Orthorhombic Cs2Ni2CoS4 from first principles

This crystal was derived from Cs2Pd2CoS4 (Fmmm; itself a constructed crystal) by replacing Pd by Ni.

We optimised the atoms and lattice with plane-wave HSE06 in our DFT code, keeping the symmetry. We then ran LDA+U (VASP; U = 5 eV on Co d, U = 6.4 eV on Ni d) on the result. For comparison we relaxed it with r2SCAN (our DFT code).

Computing times, on virtual CPUs of a shared AMD EPYC server
Method | k-points | One run
HSE06 (our DFT code) | 4×4×4 | 62 s on 4 CPUs
r2SCAN (our DFT code) | 6×6×6 | 2.1 min on 1 CPU
LDA+U (VASP) | 6×6×6 | not given
r2SCAN+rVV10 (our DFT code) | 6×6×6 | 38 s on 2 CPUs
r2SCAN0 (our DFT code) | 3×3×3 | 74 s on 2 CPUs
One run is the wall time to compute the 9-atom cell from scratch, at fixed geometry with those k-points, plus any analysis of its bands, orbitals and charges, which differs between methods. Semilocal runs correct the energies, forces and stresses of HSE06 (our DFT code) and r2SCAN0 (our DFT code) for a coarse k-mesh, and a single run's time leaves them out.

The formation energy's elemental references include the S8 molecule. Bulk Cs2Ni2CoS4 was computed with parallel spins. At its relaxed geometry under PBEsol, the lower of two antiparallel starts ends within 15 meV per magnetic atom, so the true order is left open. That test may not hold for HSE06, which finds much larger moments.

The crystal is orthorhombic (Fmmm). Its primitive cell in extended XYZ format, in Å:
9
Lattice="0 5.0244 7.6482 2.9612 0 7.6482 2.9612 5.0244 0" pbc="T T T"
S 2.961 1.699 9.082
S 2.961 8.35 6.214
S 2.961 8.35 9.082
S 2.961 1.699 6.214
Co 0 0 0
Ni 1.481 2.512 0
Ni 1.481 2.512 7.648
Cs 2.961 5.024 5.177
Cs 2.961 5.024 10.12

Property | HSE06 | r2SCAN | LDA+U
Band gap (eV) | 2.31 | 0.65 | 1.55
Formation energy (eV/atom) | −0.961 | −0.884 | n/a
Spin moment per atom (μB) | 0.11 | 0.11 | 0.11
Volume per atom (Å³) | 25.29 | 24.57 | n/a

r2SCAN0 typically makes a semiconductor's gap 0.7 eV too wide. The hybrid r2SCAN0 in our DFT code disagrees on the band gap, giving 3.33 eV. PBEsol in our DFT code disagrees on the band gap, giving 0.00 eV. PBEsol+DMFT in the program w2dynamics has no result, as it moved more charge than its fixed density allows.

At 0 K, HSE06 finds no imaginary vibration at the zone centre, though PBEsol in our DFT code finds almost no stiffness against one strain.